Relaxed structures: Ibam SiSe2(110) on Pm-3m KZnF3(100)

2 cells of SiSe2(110) on 4 of KZnF3(100), with [001] along [011]; the film is strained by +0.4% and −2.5% in the plane and +0.5% along its normal. The learned potential PET-MAD placed the film on the substrate, for up to three pairs of terminations. DFT then relaxed up to 6 Å on each side of the interface, with the rest of the substrate held and the rest of the film rigid, and the same atoms of each slab alone.

The interface (60 F, 20 K, 32 Se, 16 Si and 20 Zn atoms), relaxed in r2SCAN+rVV10:
148
Lattice="4.0344 4.0344 0 -8.0688 8.0688 0 0 0 53.76" pbc="T T F"
F 2.012 2.016 7.27
F -2.022 6.05 7.27
F 2.012 6.05 7.27
F -2.022 10.085 7.27
K -0.003 4.032 7.438
K 4.032 4.032 7.438
K -4.037 8.067 7.438
K -0.003 8.067 7.438
F -0.003 2.014 9.306
Zn 2.014 2.017 9.263
F -2.021 4.034 9.306
F 2.014 4.034 9.306
F -4.037 6.049 9.306
F -0.003 6.049 9.306
Zn -2.021 6.051 9.263
Zn 2.014 6.051 9.263
F -6.055 8.069 9.306
F -2.021 8.069 9.306
F -4.037 10.083 9.306
Zn -2.021 10.085 9.263
F 2.016 2.016 11.292
K -0.002 4.03 11.329
F -2.018 6.05 11.292
F 2.016 6.05 11.292
K -4.036 8.065 11.329
K -0.002 8.065 11.329
F -2.018 10.085 11.292
K -4.036 12.099 11.329
Zn -2.017 2.017 13.308
F 0 2.017 13.308
Zn 2.017 2.017 13.308
F -2.017 4.034 13.308
F 2.017 4.034 13.308
Zn -6.052 6.052 13.308
F -4.034 6.052 13.308
Zn -2.017 6.052 13.308
F 0 6.052 13.308
F -6.052 8.069 13.308
F -2.017 8.069 13.308
F -4.034 10.086 13.308
K 0 0 15.325
F -2.017 2.017 15.325
F 2.017 2.017 15.325
K -4.034 4.034 15.325
K 0 4.034 15.325
F -6.052 6.052 15.325
F -2.017 6.052 15.325
K -4.034 8.069 15.325
Zn -2.017 2.017 17.343
F 0 2.017 17.343
Zn 2.017 2.017 17.343
F -2.017 4.034 17.343
F 2.017 4.034 17.343
Zn -6.052 6.052 17.343
F -4.034 6.052 17.343
Zn -2.017 6.052 17.343
F 0 6.052 17.343
F -6.052 8.069 17.343
F -2.017 8.069 17.343
F -4.034 10.086 17.343
K 0 0 19.36
F -2.017 2.017 19.36
F 2.017 2.017 19.36
K -4.034 4.034 19.36
K 0 4.034 19.36
F -6.052 6.052 19.36
F -2.017 6.052 19.36
K -4.034 8.069 19.36
F -6.05 8.068 21.337
F -4.032 10.087 21.337
Zn -2.02 2.021 21.384
F -0.002 2.019 21.398
F -2.016 4.035 21.365
F 2.015 4.037 21.398
Zn -2.014 6.049 21.373
Zn -6.054 6.055 21.367
F -4.033 6.05 21.395
F 0.001 6.053 21.364
F -2.015 8.069 21.395
Zn -6.048 10.084 21.358
K -0.01 0.011 23.412
F -2.055 2.057 23.411
K -4.03 4.033 23.434
K -0.003 4.039 23.437
F -1.985 6.022 23.389
F -6.111 6.113 23.374
K -4.023 8.059 23.41
F -5.98 10.015 23.353
F 0.04 2.03 25.309
F 2.007 3.997 25.309
F -4.057 6.035 25.326
F -1.997 8.094 25.326
Zn -6.029 10.066 25.326
Zn -2.033 2.035 25.411
Zn -2.006 6.043 25.378
Zn -6.072 6.075 25.361
F -2.021 4.047 25.486
F -0.01 6.058 25.486
F -6.049 8.072 25.501
F -4.035 10.086 25.5
Se -1.118 1.12 27.808
Se -3.217 7.249 27.794
Se -2.617 10.684 28.921
Se -0.654 4.69 28.969
Si -0.458 2.49 29.502
Si 1.546 4.495 29.502
Si -4.459 6.473 29.518
Si -2.44 8.491 29.518
Se 1.764 2.273 29.934
Se -0.226 8.293 29.995
Se -1.746 1.748 31.228
Se -3.76 7.793 31.24
Se -1.085 5.128 32.786
Se -7.136 7.146 32.786
Se 1.5 2.532 34.061
Se -0.518 8.584 34.061
Si -2.336 4.365 34.526
Si -0.316 6.371 34.529
Si -6.367 8.388 34.529
Si -4.353 10.417 34.526
Se -2.133 2.154 34.996
Se -4.151 8.205 34.996
Se -1.563 5.604 36.269
Se -7.615 7.621 36.269
Se 1.172 2.872 37.91
Se -4.88 4.889 37.91
Se 1.739 6.327 39.184
Se -4.313 8.344 39.184
Si -0.079 2.109 39.649
Si -2.096 8.16 39.649
Si 1.941 4.114 39.653
Si -4.111 6.131 39.653
Se -1.894 5.949 40.12
Se -7.945 7.966 40.12
Se 0.693 3.347 41.393
Se -5.358 5.364 41.393
Se -2.71 2.726 43.006
Se -4.727 8.778 43.006
Se -0.124 0.141 44.343
Se -2.141 6.193 44.343
Si -1.934 3.967 44.742
Si 0.087 5.981 44.744
Si -5.964 7.998 44.744
Si -3.951 10.018 44.742
Se 0.288 3.756 45.166
Se -5.764 5.773 45.166
Se -3.167 3.182 46.479
Se -5.184 9.234 46.479

The strained slab of Ibam SiSe2(110) alone (32 Se and 16 Si atoms), relaxed in r2SCAN+rVV10:
48
Lattice="4.0344 4.0344 0 -8.0688 8.0688 0 0 0 32" pbc="T T F"
Se 2.77 5.297 6.618
Se -3.281 7.314 6.617
Se -0.695 4.727 7.921
Se -2.711 10.778 7.92
Si -0.49 2.503 8.352
Si 1.529 4.523 8.352
Si -4.521 6.54 8.352
Si -2.507 8.555 8.352
Se 1.74 2.292 8.75
Se -4.311 4.31 8.749
Se 2.299 5.768 10.095
Se -3.752 7.785 10.094
Se -1.093 5.142 11.696
Se -7.144 7.159 11.696
Se 1.492 2.545 12.97
Se -4.56 4.563 12.97
Si -2.344 4.379 13.435
Si -0.324 6.384 13.439
Si -6.375 8.402 13.439
Si -4.361 10.431 13.435
Se -2.141 2.167 13.906
Se -4.159 8.219 13.906
Se -1.571 5.617 15.179
Se -7.623 7.635 15.179
Se 1.164 2.885 16.82
Se -4.888 4.902 16.82
Se -2.303 2.306 18.094
Se -4.321 8.358 18.094
Si -0.087 2.122 18.558
Si 1.933 4.128 18.562
Si -4.119 6.145 18.562
Si -2.104 8.174 18.558
Se -1.902 5.962 19.029
Se -7.953 7.979 19.029
Se 0.685 3.361 20.302
Se -5.366 5.378 20.302
Se -2.718 2.739 21.915
Se -4.735 8.791 21.915
Se -0.132 0.155 23.253
Se -2.149 6.206 23.253
Si -1.942 3.98 23.652
Si 0.079 5.994 23.653
Si -5.972 8.011 23.653
Si -3.959 10.032 23.652
Se 0.28 3.77 24.076
Se -5.772 5.787 24.076
Se -3.175 3.196 25.388
Se -5.192 9.247 25.388

The interface (60 F, 20 K, 32 Se, 16 Si and 20 Zn atoms), relaxed in r2SCAN+rVV10:
148
Lattice="4.0344 4.0344 0 -8.0688 8.0688 0 0 0 53.76" pbc="T T F"
F -0.006 2.02 7.116
F -2.027 4.033 7.114
F 2.008 4.033 7.114
F -4.041 6.055 7.116
F -0.006 6.055 7.116
F -6.061 8.067 7.114
F -2.027 8.067 7.114
F -4.041 10.089 7.116
Zn 2.01 2.018 7.182
Zn -2.025 6.052 7.182
Zn 2.01 6.052 7.182
Zn -2.025 10.087 7.182
K -0.005 4.034 9.101
K 4.029 4.034 9.101
K -4.039 8.068 9.101
K -0.005 8.068 9.101
F 2.013 2.017 9.169
F -2.021 6.051 9.169
F 2.013 6.051 9.169
F -2.021 10.085 9.169
F -0.004 2.017 11.178
Zn 2.013 2.019 11.183
F -2.022 4.036 11.18
F 2.012 4.036 11.18
F -4.038 6.051 11.178
Zn -2.021 6.053 11.183
F -0.004 6.051 11.178
Zn 2.013 6.053 11.183
F -6.056 8.071 11.18
F -2.022 8.071 11.18
F -4.038 10.085 11.178
Zn -2.021 10.087 11.183
K 0 0 13.194
F -2.017 2.017 13.194
F 2.017 2.017 13.194
K -4.034 4.034 13.194
K 0 4.034 13.194
F -6.052 6.052 13.194
F -2.017 6.052 13.194
K -4.034 8.069 13.194
Zn -2.017 2.017 15.211
F 0 2.017 15.211
Zn 2.017 2.017 15.211
F -2.017 4.034 15.211
F 2.017 4.034 15.211
Zn -6.052 6.052 15.211
F -4.034 6.052 15.211
Zn -2.017 6.052 15.211
F 0 6.052 15.211
F -6.052 8.069 15.211
F -2.017 8.069 15.211
F -4.034 10.086 15.211
K 0 0 17.228
F -2.017 2.017 17.228
F 2.017 2.017 17.228
K -4.034 4.034 17.228
K 0 4.034 17.228
F -6.052 6.052 17.228
F -2.017 6.052 17.228
K -4.034 8.069 17.228
Zn -2.017 2.017 19.245
F 0 2.017 19.245
Zn 2.017 2.017 19.245
F -2.017 4.034 19.245
F 2.017 4.034 19.245
Zn -6.052 6.052 19.245
F -4.034 6.052 19.245
Zn -2.017 6.052 19.245
F 0 6.052 19.245
F -6.052 8.069 19.245
F -2.017 8.069 19.245
F -4.034 10.086 19.245
K 0.001 0.002 21.235
K -4.032 4.037 21.234
K 0.002 4.035 21.233
K -4.031 8.071 21.232
F -2.017 2.017 21.257
F 2.017 2.017 21.257
F -6.047 6.056 21.257
F -2.013 6.056 21.257
F 0.002 2.013 23.239
F -2.014 4.037 23.228
F 2.014 4.039 23.237
F -4.03 6.067 23.236
F 0.005 6.053 23.247
F -6.049 8.073 23.249
F -2.001 8.075 23.237
F -4.029 10.088 23.228
Zn -2.018 2.022 23.291
Zn -6.049 6.062 23.291
Zn -2.007 6.053 23.288
Zn -6.046 10.085 23.29
K 0.009 3.999 25.099
K 3.998 4.043 25.119
K -4.036 4.084 25.111
K -3.983 8.066 25.092
F -2.004 2.041 25.28
F -2.021 6.037 25.27
F -6.026 10.105 25.271
F -2.03 10.086 25.28
Se 0.104 6.073 27.897
Se -5.979 8.091 27.895
Se 2.66 3.521 29.134
Se -3.406 5.52 29.125
Si -3.183 3.306 29.623
Si -1.19 5.351 29.612
Si -7.229 7.332 29.628
Si -5.239 9.372 29.612
Se -0.959 3.126 30.045
Se -3.012 9.14 30.04
Se -0.439 6.614 31.352
Se -6.495 8.619 31.355
Se 2.242 3.949 32.923
Se -3.81 5.967 32.923
Se -1.225 3.37 34.197
Se -3.243 9.422 34.197
Si -1.024 1.157 34.666
Si 0.991 3.186 34.662
Si -5.061 5.204 34.662
Si -3.041 7.209 34.666
Se -0.824 7.026 35.133
Se -6.876 9.044 35.133
Se 1.763 4.425 36.406
Se -4.288 6.442 36.406
Se -1.553 3.71 38.047
Se -3.57 9.761 38.047
Se 1.031 1.113 39.321
Se -0.986 7.165 39.321
Si -2.804 2.947 39.786
Si -0.784 4.952 39.79
Si -6.836 6.97 39.79
Si -4.822 8.999 39.786
Se 1.433 4.77 40.256
Se -4.619 6.787 40.256
Se -2.032 4.186 41.529
Se -4.049 10.237 41.529
Se 0.617 1.547 43.142
Se -1.401 7.599 43.142
Se 1.185 5.014 44.48
Se -4.866 7.031 44.48
Si -0.621 0.767 44.88
Si 1.392 2.788 44.879
Si -4.659 4.805 44.879
Si -2.638 6.819 44.88
Se -2.437 4.594 45.303
Se -4.454 10.646 45.303
Se 0.159 2.003 46.615
Se -1.858 8.055 46.615
